Relaxed surfaces of Al2TeSe2 (I41md)

Miller indices refer to the conventional cell with roughly a = 7.4 Å, c = 11.0 Å. A slab's termination, or an adsorbate's site, needn't be the most stable one. Unless it was free, the lattice is the bulk crystal's, which may come from another functional.

A (110) slab (12 Al, 12 Se and 6 Te atoms), relaxed in r2SCAN+rVV10 with the first 10 atoms held:
30
Lattice="7.408 0 0 -0.2727 7.403 0 0 0 28.5454" pbc="T T F"
Te 4.209 6.653 12.271
Al 0.65 4.524 13.408
Se 2.48 2.965 13.556
Se 6.184 2.965 13.556
Al 4.354 4.524 13.704
Te 0.505 6.653 14.841
Al 2.775 2.886 15.979
Se 4.4 1.114 16.127
Se 4.263 4.816 16.127
Al 2.639 6.587 16.274
Te 0.298 3.102 7.582
Se 2.327 6.883 7.801
Al 0.805 0.791 8.539
Se 5.96 6.665 8.464
Al 4.306 0.657 8.769
Te 4.276 2.889 9.98
Al 6.889 3.084 10.06
Al 6.388 6.688 10.867
Se 0.721 1.192 10.976
Se 0.683 5.001 11.029
Te 0.505 2.897 17.492
Al 4.541 0.784 18.492
Se 6.126 6.594 18.614
Se 2.44 6.584 18.743
Al 0.905 0.701 18.794
Te 4.48 2.818 20.035
Al 7.017 3.183 20.226
Al 6.625 6.675 20.945
Se 0.807 1.271 21.191
Se 0.284 4.817 21.775

A (310) slab (40 Al, 40 Se and 20 Te atoms), relaxed in r2SCAN+rVV10 with the first 38 atoms held:
100
Lattice="12.6727 0 0 -3.6929 19.3534 0 0 0 25.7556" pbc="T T F"
Se 0.716 2.908 11.153
Se 7.052 2.908 11.153
Al 1.546 5.168 11.22
Se -1.131 12.585 11.153
Se 5.206 12.585 11.153
Al 6.036 14.845 11.22
Al 8.122 5.057 11.352
Al -0.061 14.733 11.352
Te 1.95 9.664 11.728
Te 6.439 19.341 11.728
Al 2.629 1.726 12.105
Al 7.119 11.402 12.105
Al -1.223 6.453 12.237
Al 3.267 16.129 12.237
Se 10.26 4.36 12.303
Se 6.169 9.198 12.303
Se 2.077 14.037 12.303
Se -2.014 18.875 12.303
Te 10.371 8.696 12.878
Te 2.189 18.373 12.878
Se 0.795 5.811 13.452
Se 7.132 5.811 13.452
Al 7.962 8.071 13.519
Se -1.051 15.488 13.452
Se 5.285 15.488 13.452
Al -0.221 17.748 13.519
Al 1.865 7.96 13.651
Al 6.355 17.636 13.651
Te 3.876 2.89 14.027
Te 8.366 12.567 14.027
Al 9.045 4.629 14.404
Al 0.862 14.305 14.404
Al 5.193 9.356 14.536
Al -2.99 19.032 14.536
Se 8.095 2.425 14.602
Se 4.003 7.263 14.602
Se -0.088 12.101 14.602
Se 8.493 16.94 14.602
Te 6.246 12.826 7.121
Se 1.011 1.157 7.264
Se -2.147 12.973 7.536
Se 5.06 4.747 7.766
Se 1.915 7.752 7.818
Se 7.098 17.97 7.861
Al 11.451 0.794 7.978
Al 2.893 9.749 8.239
Te 1.985 12.119 8.345
Se 5.181 9.182 8.417
Te 10.293 2.948 8.593
Al 8.318 12.975 8.585
Se 3.516 19.304 8.747
Se -1.369 9.456 8.956
Al -0.524 11.585 8.954
Al 5.453 6.7 9.093
Al 1.775 2.043 9.187
Al 6.066 11.318 9.168
Te -0.306 16.229 9.354
Al -1.935 14.256 9.512
Al 5.396 18.11 9.52
Te 8.009 6.881 9.591
Al 8.403 1.644 9.683
Al 0.594 8.43 9.681
Al 5.097 3.686 9.846
Se 3.929 1.518 9.975
Se -0.263 6.189 10.022
Se 8.304 10.981 10.025
Se 4.331 15.972 9.973
Te 8.349 15.268 10.076
Te 4.109 5.736 11.281
Te 3.931 11.667 14.522
Te 12.293 1.718 15.732
Se 5.287 18.302 15.736
Se 7.111 8.575 15.759
Se 0.888 8.781 15.81
Se -0.997 18.473 15.754
Al -2.063 12.261 15.933
Al 1.734 11.089 15.961
Al 3.81 1.291 16.164
Al 9.958 2.871 16.191
Al 8.143 10.669 16.212
Te 2.273 15.451 16.155
Te 10.423 5.396 16.352
Al 2.697 7.464 16.582
Al 6.957 16.771 16.585
Al 3.725 13.362 16.692
Se 10.326 10.176 16.844
Al 7.063 2.299 16.852
Se 5.819 0.379 16.95
Al 10.537 0.207 17.178
Te -2.715 14.389 17.24
Se 5.745 14.794 17.391
Te 6.311 4.714 17.46
Al 7.624 13.407 17.493
Al 3.861 4.31 17.805
Se 2.587 2.427 17.869
Se 6.767 11.358 17.984
Se 2.489 11.828 18.04
Se 9.175 1.916 18.22
Se 2.646 6.262 18.475
Te 8.017 17.84 18.637

A (100) slab (12 Al, 12 Se and 6 Te atoms), relaxed in r2SCAN+rVV10 with the first 14 atoms held:
30
Lattice="7.2704 0 0 0 10.6676 0 0 0 25.5836" pbc="T T F"
Al 0 7.996 10.765
Se 3.635 5.061 10.974
Se 0 10.395 10.974
Al 3.635 2.662 11.183
Se 1.818 2.394 12.792
Se 5.453 2.394 12.792
Te 0 6.414 12.792
Te 3.635 9.081 12.792
Al 1.609 10.663 12.792
Al 5.662 10.663 12.792
Al 3.635 2.662 14.4
Se 3.635 5.061 14.61
Se 0 10.395 14.609
Al 0 7.996 14.818
Se 3.818 5.015 7.332
Al 4.851 3.14 8.334
Te 3.695 1.079 9.134
Al 2.135 5.525 9.104
Se 1.734 7.751 9.11
Al 5.235 5.829 9.276
Se 5.385 8.06 9.309
Te 7.14 3.92 9.366
Se 1.991 7.845 16.208
Te 3.212 1.471 16.555
Al 4.857 5.534 16.619
Al 2.483 3.955 16.703
Se 5.663 7.771 16.693
Al 0.438 6.633 17.291
Te 7.129 4.149 17.379
Se 3.493 5.12 18.467

A (114) slab (20 Al, 20 Se and 10 Te atoms), relaxed in r2SCAN+rVV10 with the first 22 atoms held:
50
Lattice="10.2819 0 0 5.141 11.5831 0 0 0 27.8545" pbc="T T F"
Al 6.574 7.41 11.425
Al 4.003 1.356 11.561
Te 12.852 8.92 11.865
Se 11.567 4.874 12.439
Se 8.997 10.666 12.439
Al 11.419 10.92 12.609
Al 3.708 4.866 12.745
Te 10.282 0.846 13.048
Se 3.856 2.592 13.623
Se 6.426 8.384 13.623
Al 1.433 2.847 13.792
Al 4.003 8.376 13.928
Te 7.711 4.356 14.232
Se 6.426 0.31 14.806
Se 3.856 6.102 14.806
Al 6.278 6.356 14.976
Al 8.849 0.303 15.112
Te 10.282 7.866 15.416
Se 11.567 3.82 15.99
Se 14.138 9.612 15.99
Al 11.715 9.866 16.16
Al 9.144 3.812 16.296
Te 7.873 6.083 6.745
Al 9.653 4.996 8.247
Te 10.233 9.688 8.337
Se 11.84 5.713 8.499
Al 8.018 7.741 8.614
Al 4.99 0.645 8.985
Te 2.577 1.679 9.426
Se 9.327 3.19 9.64
Se 6.476 9.237 9.725
Al 11.452 4.088 10.16
Al 8.817 9.406 10.517
Te 5.139 5.404 10.695
Se 8.928 7.006 10.819
Se 6.338 1.25 10.898
Te 2.936 0.161 16.999
Se 8.978 1.545 17.169
Se 6.449 7.351 17.156
Te 5.175 3.249 17.422
Al 1.088 1.901 17.56
Al 8.929 7.472 17.618
Al 6.671 5.135 17.983
Se 11.734 10.619 18.343
Se 9.005 5.069 18.367
Al 3.587 1.942 19.112
Al 9.518 10.618 19.118
Se 1.506 2.895 19.609
Se 8.826 8.468 19.704
Se 4.397 0.636 20.84
